Relaxed structures from a DFT study of perovskite LaAlO3; (111) film at -2% biaxial strain

They can include metastable forms, forms that only their symmetry keeps from distorting, and reference structures, such as a clean host or a free molecule. Many lattices were held, and may come from another functional. Learned potentials proposed many of the starting structures, and made any amorphous part.

A crystal, started in the perovskite structure (LaAlO3), relaxed in PBEsol while clamped as a (111) film:
{"group": "P-1", "cell": {"a": 5.238, "b": 5.238, "c": 5.342, "alpha": 60.92, "beta": 60.66, "gamma": 60.0}, "sites": [["Al", "1a", 0, 0, 0], ["Al", "1h", 0.5, 0.5, 0.5], ["La", "2i", 0.249, 0.2508, 0.2512], ["O", "2i", 0.2274, 0.7704, 0.2726], ["O", "2i", 0.2504, 0.7077, 0.7923], ["O", "2i", 0.2712, 0.2288, 0.729]]}

A crystal, started in the perovskite structure (LaAlO3), relaxed in r2SCAN+rVV10 while clamped as a (111) film:
{"group": "P-1", "cell": {"a": 5.24, "b": 5.24, "c": 5.343, "alpha": 60.79, "beta": 60.65, "gamma": 60.0}, "sites": [["Al", "1a", 0, 0, 0], ["Al", "1h", 0.5, 0.5, 0.5], ["La", "2i", 0.2493, 0.2509, 0.2504], ["O", "2i", 0.2336, 0.7646, 0.2664], ["O", "2i", 0.2505, 0.7193, 0.7807], ["O", "2i", 0.2653, 0.2347, 0.7353]]}

A crystal, started in the perovskite structure (LaAlO3), relaxed in LDA while clamped as a (111) film:
{"group": "P-1", "cell": {"a": 5.195, "b": 5.195, "c": 5.3, "alpha": 60.9, "beta": 60.67, "gamma": 60.0}, "sites": [["Al", "1a", 0, 0, 0], ["Al", "1h", 0.5, 0.5, 0.5], ["La", "2i", 0.2491, 0.251, 0.2508], ["O", "2i", 0.2299, 0.768, 0.2701], ["O", "2i", 0.2506, 0.7124, 0.7875], ["O", "2i", 0.2687, 0.2313, 0.7316]]}
